Relaxed surfaces of V2O5 (Pmmn)

Miller indices refer to the conventional cell with roughly a = 11.5 Å, b = 3.5 Å, c = 4.7 Å. A slab's termination, or an adsorbate's site, needn't be the most stable one. Unless it was free, the lattice is the bulk crystal's, which may come from another functional.

A (001) slab (30 O and 12 V atoms), relaxed in r2SCAN:
42
Lattice="3.5407 0 0 0 11.5198 0 0 0 27.4408" pbc="T T F"
O 0.885 6.91 7.268
O 0.885 10.369 7.268
V 0.885 6.918 8.828
V 0.885 10.362 8.828
O 0.885 0.833 9.35
O 2.656 2.88 9.302
O 0.885 4.927 9.35
O 2.656 6.507 9.307
O 0.885 8.64 9.274
O 2.656 10.773 9.307
V 2.656 1.184 9.854
V 2.656 4.576 9.854
O 2.656 1.242 11.425
O 2.656 4.518 11.425
O 0.885 6.933 11.638
O 0.885 10.347 11.638
V 0.885 6.926 13.211
V 0.885 10.354 13.211
O 2.656 6.549 13.686
O 0.885 8.64 13.661
O 2.656 10.731 13.686
O 0.885 0.789 13.755
O 2.656 2.88 13.78
O 0.885 4.971 13.755
V 2.656 1.166 14.23
V 2.656 4.594 14.23
O 2.656 1.173 15.803
O 2.656 4.587 15.803
O 0.885 7.002 16.015
O 0.885 10.278 16.015
V 0.885 6.944 17.587
V 0.885 10.336 17.587
O 0.885 0.747 18.134
O 0.885 5.013 18.134
O 2.656 6.593 18.091
O 0.885 8.64 18.138
O 2.656 10.687 18.091
O 2.656 2.88 18.167
V 2.656 1.158 18.613
V 2.656 4.602 18.613
O 2.656 1.15 20.173
O 2.656 4.61 20.173
